Relaxed structures: amorphous Zn63Si14W14Hf9 oxide

A learned potential made each cell by melting and quenching, and DFT then relaxed it at 0 K.

A cell of the glass, with its volume free (Hf4O60Si6W5Zn25), relaxed in r2SCAN+rVV10:
100
Lattice="10.6713 0 0 0 10.6713 0 0 0 10.6713" pbc="T T T"
O 4.699 8.392 0.147
O 2.174 6.099 0.239
O 3.084 3.482 0.381
O 1.695 8.846 0.609
Zn 8.93 4.587 0.706
O 5.449 5.791 0.842
O 7.855 7.116 0.966
O 5.837 2.857 1.067
Zn 3.409 7.49 1.097
O 8.995 9.602 1.331
Zn 9.877 0.79 1.433
O 8.877 2.441 1.617
O 10.571 4.597 1.575
O 10.616 7.402 1.944
Zn 1.27 5.777 2.132
W 8.894 7.939 2.147
O 6.914 0.678 2.163
W 7.147 2.444 2.214
O 7.415 4.618 2.152
Zn 3.461 3.406 2.314
Si 5.981 5.395 2.38
O 3.883 1.525 2.574
Zn 1.376 8.681 2.584
Zn 0.143 3.33 2.931
O 2.675 7.185 2.865
O 0.359 1.327 2.98
O 4.982 4.319 3.149
O 1.957 4.162 3.248
O 4.947 9.552 3.224
O 5.85 6.647 3.445
O 7.837 8.518 3.531
O 9.031 6.41 3.592
Zn 6.814 10.097 3.568
W 3.893 0.214 3.741
O 2.233 10.153 3.727
O 10.505 9.44 3.775
O 7.095 2.615 4.028
Zn 4.013 7.077 4.308
W 0.455 0.388 4.585
O 9.793 3.896 4.597
Zn 7.07 7.241 4.914
Zn 2.187 4.9 4.96
Zn 5.431 4.325 5.086
W 9.439 5.541 5.141
O 7.305 0.096 5.227
O 0.561 6.27 5.17
O 4.496 0.877 5.262
O 9.686 1.042 5.334
Zn 0.012 8.158 5.35
O 1.73 1.492 5.496
O 3.936 5.505 5.621
O 7.632 5.464 5.699
Hf 7.644 1.914 5.945
O 3.74 8.228 5.957
O 8.987 7.753 6.133
O 0.926 9.727 6.072
O 6.325 8.42 6.272
Zn 7.984 9.478 6.45
O 6.358 3.448 6.456
O 1.681 3.895 6.537
Si 1.88 2.346 6.936
O 9.652 5.394 7.138
Si 4.939 8.449 7.08
Zn 4.753 0.904 7.189
Zn 2.239 8.642 7.186
O 8.83 2.803 7.269
Zn 3.667 5.906 7.52
O 6.661 1.083 7.603
O 3.281 2.052 7.714
Zn 0.827 5.287 7.66
Zn 0.204 10.632 7.696
Hf 7.727 4.414 7.83
O 0.711 1.788 7.928
O 4.446 9.778 7.884
O 9.076 10.145 7.861
O 1.88 6.872 7.994
Zn 8.999 7.153 8.043
O 4.94 7.278 8.23
O 7.342 6.21 8.709
O 1.515 9.57 8.772
Zn 10.202 2.986 8.851
O 6.525 3.27 9.119
Si 6.665 1.624 9.17
O 3.844 4.877 9.155
O 1.205 4.22 9.276
O 8.956 4.197 9.544
O 9.86 7.997 9.533
O 7.058 8.923 9.614
O 5.207 1.144 9.72
Zn 3.399 2.018 9.713
Zn 1.018 7.436 9.779
Hf 8.797 9.798 9.784
Zn 4.534 10.036 9.941
O 7.934 1.01 9.955
Hf 6.16 7.244 9.995
Si 2.498 4.7 10.096
Si 1.531 10.151 10.299
Zn 5.27 4.109 10.351
O 0.054 0.199 10.466
O 2.808 0.408 10.544

A cell of the glass, with its volume free (Hf3O59Si5W6Zn25), relaxed in r2SCAN+rVV10:
98
Lattice="10.6011 0 0 0 10.6011 0 0 0 10.6011" pbc="T T T"
O 7.058 2.615 0.133
O 5.756 5.262 0.349
W 7.328 4.343 0.442
O 3.057 5.51 0.505
Si 3.963 0.861 0.618
Hf 0.556 1.369 0.574
O 9.166 0.955 0.655
O 0.221 5.508 1.047
Zn 2.974 3.597 1.064
O 2.491 0.684 1.297
Zn 8.863 9.432 1.341
O 1.191 3.018 1.465
O 4.463 8.208 1.51
Zn 4.653 6.265 1.625
O 0.37 9.879 1.692
O 4.92 0.733 1.946
O 8.186 4.672 1.938
Zn 5.787 9.458 2.138
Zn 7.984 1.334 2.207
O 1.681 7.349 2.353
O 7.49 10.079 2.416
O 9.576 7.892 2.501
O 4.041 3.637 2.731
Zn 0.388 4.243 2.682
O 6.804 7.012 2.804
O 10.004 1.794 2.954
Zn 8.747 6.268 2.981
W 0.635 8.544 3.116
Zn 3.027 0.594 3.244
Zn 3.426 8.081 3.247
O 7.156 2.602 3.286
Zn 5.346 2.198 3.401
O 4.251 6.153 3.574
O 2.173 9.541 3.732
Si 3.507 4.681 3.873
O 1.906 4.86 3.865
O 9.757 4.962 4.063
O 5.093 8.691 4.196
O 1.688 1.651 4.359
Zn 8.156 3.752 4.447
W 10.545 1.265 4.546
W 6.209 7.154 4.511
O 9.988 10.131 4.536
O 4.294 1.15 4.71
O 6.765 5.333 4.78
O 0.426 7.775 4.77
Zn 0.692 5.806 5.124
O 4.025 4.065 5.303
O 7.497 8.065 5.299
O 9.588 2.414 5.532
Zn 5.237 10.278 5.532
Zn 8.527 9.655 5.838
Zn 2.976 2.167 5.858
O 7.126 0.391 5.975
O 6.894 3.079 6.09
O 5.12 6.66 6.136
Hf 5.662 4.652 6.431
O 1.923 6.543 6.609
O 9.469 6.78 6.583
O 1.576 3.267 6.724
Zn 0.441 8.122 6.767
O 0.588 0.759 6.896
Si 7.12 1.71 6.945
Zn 3.408 7.835 7.135
O 5.011 9.179 7.11
Zn 2.411 4.851 7.304
O 1.954 9.164 7.409
O 9.602 4.378 7.482
O 9.441 9.285 7.527
O 3.092 1.033 7.607
Hf 10.49 2.567 7.613
O 7.093 5.451 7.641
Zn 6.023 7.596 7.795
Si 1.761 0.109 7.869
O 8.472 1.825 7.864
O 5.848 1.612 7.97
O 4.318 4.27 8
W 8.871 5.918 7.995
Zn 5.47 10.371 8.539
Zn 4.13 2.381 8.571
O 7.773 7.579 8.643
O 4.402 7.241 8.878
Si 8.534 9.022 8.856
O 10.356 6.503 9.118
O 1.67 4.678 9.178
O 7.357 10.102 9.15
O 1.341 0.111 9.477
O 0.115 2.385 9.52
Zn 4.284 5.439 9.529
Zn 8.133 1.265 9.69
O 8.412 4.966 9.816
O 4.33 10.313 10.117
O 1.927 7.715 10.185
O 9.443 8.885 10.184
W 1.193 5.997 10.272
Zn 3.8 8.427 10.295
Zn 0.717 9.142 10.406
O 3.971 2.338 10.497

A cell of the glass, with its volume free (Hf4O60Si6W5Zn25), relaxed in r2SCAN+rVV10:
100
Lattice="10.7932 0 0 0 10.7932 0 0 0 10.7932" pbc="T T T"
Zn 2.385 8.479 0.12
O 4.995 1.287 0.155
Zn 10.027 2.249 0.159
O 9.561 8.743 0.527
Zn 10.699 10.343 0.458
O 2.954 6.52 0.583
O 6.866 5.716 0.778
O 1.761 10.332 0.905
O 9.312 0.752 1.142
Zn 10.383 7.063 1.095
Zn 5.196 9.625 1.12
Zn 7.815 8.787 1.285
O 4.956 3.579 1.402
Si 2.04 2.945 1.479
O 0.522 2.41 1.695
O 6.999 1.686 1.908
O 2.03 4.455 2.002
Si 2.375 6.019 2.003
W 5.176 2.011 2.242
O 3.092 1.911 2.26
W 7.675 5.601 2.343
O 6.131 8.293 2.315
Si 8.31 0.822 2.401
O 0.973 6.82 2.368
O 8.687 4.174 2.476
O 8.785 6.991 2.458
O 4.995 0.055 2.744
Zn 2.151 0.225 2.715
O 7.87 10.122 2.823
Zn 10.1 2.949 3.093
O 3.359 6.31 3.253
Zn 5.054 7.06 3.273
O 6.385 5.622 3.634
O 8.913 1.531 3.726
O 5.39 2.651 3.886
O 1.881 9.581 3.915
Zn 0.921 7.855 3.983
Hf 6.261 9.602 4.032
O 1.249 1.359 4.434
O 2.499 3.853 4.539
O 10.635 3.718 4.742
O 4.869 8.379 4.736
Zn 5.904 4.233 5.026
O 10.302 8.795 5.037
Zn 3.083 5.635 5.083
O 7.575 8.438 5.204
Zn 3.356 9.389 5.152
Zn 7.745 1.825 5.349
Zn 0.579 10.413 5.296
O 7.694 3.791 5.415
O 6.562 0.246 5.476
W 1.433 2.845 5.487
O 1.677 6.873 5.54
O 9.221 6.303 5.801
O 4.024 0.168 6.123
O 4.569 5.029 6.162
W 9.002 8.061 6.2
Hf 9.384 4.268 6.289
Si 5.487 0.541 6.74
O 2.056 9.2 6.687
O 9.111 2.163 6.813
O 2.699 2.548 6.816
O 0.566 0.808 6.897
O 9.113 10.151 6.911
O 5.768 2.111 7.004
O 0.57 3.723 7.029
Si 1.575 7.669 6.972
Zn 2.515 0.159 7.41
Zn 4.524 3.437 7.465
O 0.024 7.741 7.487
Zn 4.254 6.083 7.787
W 9.704 0.741 7.934
O 8.364 7.935 7.925
O 2.536 6.929 8.029
O 5.742 10.473 8.099
O 8.916 4.68 8.216
Hf 1.695 2.949 8.705
O 5.575 6.988 8.741
O 3.283 4.375 8.788
O 2.679 1.176 8.932
O 8.155 1.202 9.012
Zn 7.637 3.065 8.998
O 10.73 1.933 9.165
O 5.945 3.882 9.174
Zn 5.541 8.808 9.163
O 10.282 10.184 9.234
Hf 9.888 8.181 9.322
O 0.519 4.609 9.621
Si 9.692 4.836 9.657
Zn 1.995 5.951 9.682
Zn 6.491 0.506 9.813
Zn 6.289 5.663 9.787
O 0.867 7.639 10.137
O 9.375 6.319 10.246
Zn 4.452 3.223 10.278
O 3.998 9.315 10.427
Zn 3.245 0.37 10.527
O 8.903 3.713 10.525
O 6.731 9.549 10.633
O 2.447 2.892 10.726

A cell of the glass, with its volume free (Hf4O61Si5W6Zn25), relaxed in r2SCAN+rVV10:
101
Lattice="10.8165 0 0 0 10.8165 0 0 0 10.8165" pbc="T T T"
O 1.556 0.726 0.061
O 4.669 5.92 0.198
Zn 8.199 9.722 0.167
Hf 5.571 1.215 0.403
Zn 6.768 6.203 0.48
W 10.744 6.392 0.533
O 9.659 2.275 0.803
O 6.295 10.058 0.76
Zn 5.098 4.19 0.867
O 10.712 4.609 0.879
Zn 3.232 6.945 0.851
O 7.058 4.349 0.989
Zn 2.951 10.538 1.224
O 1.839 2.947 1.509
O 4.083 8.689 1.541
O 0.526 7.736 1.587
O 6.68 7.656 1.715
O 9.173 6.413 1.76
Si 5.677 8.931 1.786
Zn 10.658 10.425 1.802
W 0.077 2.892 1.935
O 6.712 1.626 1.991
O 8.847 9.78 2.096
O 4.033 1.029 2.18
O 1.592 9.88 2.412
O 4.346 4.531 2.698
O 2.544 6.629 2.749
Zn 8.473 7.967 2.694
Zn 7.71 0.223 2.922
O 0.071 1.303 2.93
Zn 3.307 2.704 2.916
Zn 8.78 5.162 3.154
Zn 6.672 2.969 3.31
O 6.016 9.572 3.305
O 10.389 3.884 3.377
W 1.765 8.308 3.351
Zn 5 0.444 3.729
O 2.254 3.995 4.087
O 7.385 4.44 4.145
W 3.631 5.497 4.075
O 4.956 2.393 4.344
O 4.805 6.819 4.32
O 0.309 8.343 4.348
O 3.026 8.786 4.442
O 7.64 1.366 4.455
O 7.984 7.552 4.545
O 9.913 5.879 4.837
Zn 6.133 8.116 4.754
Zn 0.257 1.275 4.871
Hf 0.69 4.697 5.26
O 2.174 6.224 5.254
O 4.379 4.599 5.546
O 4.836 10.663 5.559
O 1.439 10.753 5.55
O 9.609 0.161 5.672
Si 8.903 6.831 5.705
Si 4.668 3.016 5.844
Si 8.324 1.081 5.884
O 0.311 2.843 5.961
Zn 7.495 4.111 5.996
Zn 10.784 9.441 6.077
O 3.436 2.2 6.476
Hf 3.026 0.249 6.57
O 9.626 7.923 6.647
O 8.058 5.844 6.719
Zn 2.951 7.253 6.677
O 6.187 8.673 6.675
O 8.589 2.457 6.772
O 5.981 3.086 6.812
Si 5.841 10.25 6.775
O 7.197 0.336 6.858
O 0.402 5.04 7.259
O 3.151 9.022 7.32
Hf 10.552 3.187 7.944
O 3.353 5.973 8.003
O 4.943 10.712 8.043
Zn 6.978 2.081 8.12
O 0.314 9.445 8.133
O 2.334 0.329 8.466
Zn 6.658 8.075 8.521
Zn 9.586 8.334 8.54
Zn 8.433 5.595 8.645
O 10.515 1.238 8.695
Zn 1.818 5.215 8.788
O 1.341 3.371 9.145
O 9.021 3.855 9.065
Zn 4.821 6.053 9.109
W 3.614 9.532 9.142
O 8.027 9.128 9.235
O 6.773 6.282 9.29
O 4.814 8.233 9.383
W 0.622 10.725 9.442
O 9.817 6.78 9.813
O 7.004 1.743 9.931
O 2.126 9.038 10.005
Zn 2.453 2.472 10.387
O 4.12 10.779 10.406
O 1.637 6.238 10.59
Zn 8.151 3.197 10.724
O 10.259 10.06 10.685
O 4.316 2.722 10.756

A cell of the glass, with its volume free (Hf3O62Si6W6Zn26), relaxed in r2SCAN+rVV10:
103
Lattice="10.9348 0 0 0 10.9348 0 0 0 10.9348" pbc="T T T"
Zn 0.437 9.181 0.035
O 8.672 1.771 0.12
O 7.139 3.974 0.319
O 5.501 0.343 0.386
O 8.894 6.088 0.705
O 1.074 3.083 0.794
Zn 10.415 4.925 0.772
Zn 3.52 7.808 0.862
W 6.487 9.785 0.875
Zn 5.558 4.766 1.011
Si 7.943 2.83 1.118
O 1.22 5.836 1.073
O 8.092 10.445 1.071
Si 9.011 7.64 1.153
O 0.161 10.674 1.215
Hf 10.599 1.617 1.34
O 4.285 3.024 1.258
O 1.82 8.648 1.3
Hf 2.671 4.314 1.456
O 4.955 8.819 1.65
O 9.398 3.443 1.731
O 4.064 5.885 1.66
O 7.521 8.07 1.711
Zn 5.204 1.46 2.219
O 7.04 2.192 2.327
Zn 2.013 10.365 2.275
O 10.064 7.895 2.376
Zn 1.019 7.294 2.467
O 3.798 0.146 2.773
O 1.126 1.671 2.867
Zn 10.106 9.848 2.867
O 6.299 10.445 2.9
O 9.61 1.184 3.118
O 2.286 4.377 3.348
O 6.497 5.248 3.327
Zn 4.875 6.488 3.321
Zn 7.818 0.561 3.56
O 3.141 8.578 3.605
W 4.613 9.533 3.624
Zn 9.584 3.126 3.743
Zn 7.62 8.321 3.733
O 9.309 5.044 3.892
O 0.825 10.221 3.87
O 5.738 8.041 4.073
O 1.078 6.548 4.3
O 8.776 9.72 4.281
W 0.789 1.021 4.611
Si 2.239 5.424 4.556
W 7.631 5.233 4.705
O 3.716 6.051 4.82
O 0.003 2.71 5.049
O 8.31 6.954 5.007
O 7.943 3.37 5.186
Zn 10.307 6.344 5.169
O 4.767 10.189 5.331
O 2.369 1.069 5.397
O 7.879 0.842 5.653
O 1.874 4.548 5.862
O 10.706 0.324 6.01
O 6.508 5.514 6.166
Hf 9.013 10.161 6.309
Si 7.779 2.273 6.401
Zn 4.557 6.378 6.501
Zn 3.277 10.779 6.503
O 9.869 5.257 6.685
O 10.475 8.567 6.687
O 7.475 8.956 6.739
Zn 10.49 3.463 6.752
O 6.282 2.436 6.921
O 3.709 2.674 6.898
O 2.443 9.063 6.91
Zn 5.717 9.626 7.011
Si 2.703 3.924 7.081
Zn 7.27 7.087 7.17
O 5.302 7.755 7.546
O 8.909 2.475 7.556
O 4.733 0.371 7.748
Si 4.962 1.99 7.705
O 3.578 5.129 7.719
W 0.975 8.543 7.775
O 1.391 3.324 7.907
O 0.91 6.854 8.443
O 8.832 10.512 8.359
Zn 10.029 5.776 8.506
O 8.36 6.8 8.771
O 0.721 9.668 9.097
Zn 9.018 1.256 9.206
O 5.101 2.7 9.158
Zn 8.385 8.844 9.248
Zn 4.532 4.566 9.324
Zn 5.034 7.592 9.439
W 1.23 2.938 9.786
O 10.874 4.496 9.774
O 2.577 1.75 9.88
O 10.887 1.677 9.882
O 3.194 7.621 9.93
O 5.658 5.85 10.147
Zn 1.914 6.208 10.063
O 2.69 4.379 10.209
Zn 7.583 5.715 10.224
O 6.516 8.9 10.174
Zn 4.353 1.718 10.625
O 9.578 8.449 10.777

A cell of the glass, with its volume free (Hf4O60Si6W5Zn25), relaxed in r2SCAN+rVV10:
100
Lattice="10.8872 0 0 0 10.8872 0 0 0 10.8872" pbc="T T T"
W 6.434 8.132 0.023
O 7.903 3.947 0.171
O 7.479 6.482 0.201
O 7.868 0.982 0.414
O 4.371 1.672 0.529
Si 6.789 5.066 0.559
O 10.504 8.834 0.817
Zn 6.067 0.611 0.929
Si 1.245 9.01 0.967
Hf 9.088 2.421 1.084
O 5.224 7.431 1.124
O 3.178 4.866 1.224
O 7.769 8.911 1.227
O 10.669 3.916 1.357
Zn 1.318 1.06 1.489
O 1.772 7.614 1.692
Si 9.24 8.564 1.825
Zn 1.639 4.057 1.982
O 1.646 10.166 2.075
O 10.319 1.095 2.17
O 6.397 5.009 2.183
Zn 4.578 5.843 2.189
Zn 3.947 2.114 2.371
O 9.228 7.039 2.375
Zn 10.066 5.337 2.6
O 8.229 2.928 2.736
O 2.131 2.351 2.836
O 5.629 1.307 2.853
O 9.503 9.586 3.081
Si 1.962 7.017 3.187
O 1.118 5.597 3.284
Zn 6.464 3.103 3.37
Zn 7.629 6.269 3.358
Si 10.061 0.143 3.481
O 3.509 6.698 3.55
Zn 2.216 9.914 3.942
O 4.637 3.682 4.037
O 6.536 7.537 4.158
O 8.961 5.129 4.328
O 1.407 8.06 4.328
O 0.585 0.082 4.403
Zn 5.272 0.238 4.413
O 4.028 9.74 4.352
Zn 9.077 3.043 4.464
Zn 4.693 7.962 4.465
Zn 1.312 1.915 4.589
O 9.198 0.838 4.666
O 0.017 3.209 5.147
Zn 0.957 4.89 5.095
O 7.199 2.979 5.294
O 3.14 1.617 5.382
W 3.893 3.221 5.613
O 2.625 4.374 6.006
Zn 6.934 7.711 5.978
O 6.054 0.731 6.085
O 9.815 9.093 6.098
Zn 9.21 5.608 6.182
O 0.237 6.166 6.259
Hf 0.724 8.144 6.302
Hf 10.28 0.181 6.432
O 5.029 7.433 6.453
O 1.255 10.003 6.787
W 7.088 2.11 6.927
O 8.889 1.791 6.997
O 5.055 3.025 6.95
O 7.315 9.288 7.121
O 0.757 1.522 7.202
Zn 10.657 3.078 7.226
O 8.287 6.962 7.167
O 2.424 7.46 7.238
Zn 5.798 10.344 7.722
Zn 2.156 0.306 7.889
O 9.816 4.598 7.901
W 4.055 7.461 8.024
W 8.852 8.616 8.003
O 7.144 3.601 8.083
O 4.295 5.596 8.239
O 10.568 7.819 8.23
O 4.23 9.366 8.17
Zn 0.324 5.976 8.348
O 9.5 10.444 8.275
O 6.8 0.98 8.464
Zn 5.41 4.074 8.745
O 3.41 0.737 9.168
Zn 8.654 3.922 9.261
O 5.78 7.655 9.286
O 3.617 3.359 9.42
Zn 8.512 0.702 9.507
O 1.345 5.036 9.639
O 8.147 8.555 9.616
O 3.27 7.283 9.787
O 9.797 2.388 9.927
Zn 3.719 9.771 10.098
Si 3.331 1.98 10.201
Hf 3.286 5.328 10.159
Zn 0.495 3.453 10.251
O 1.899 9.495 10.492
O 5.44 4.856 10.587
O 1.817 2.113 10.856
O 5.552 9.846 10.857
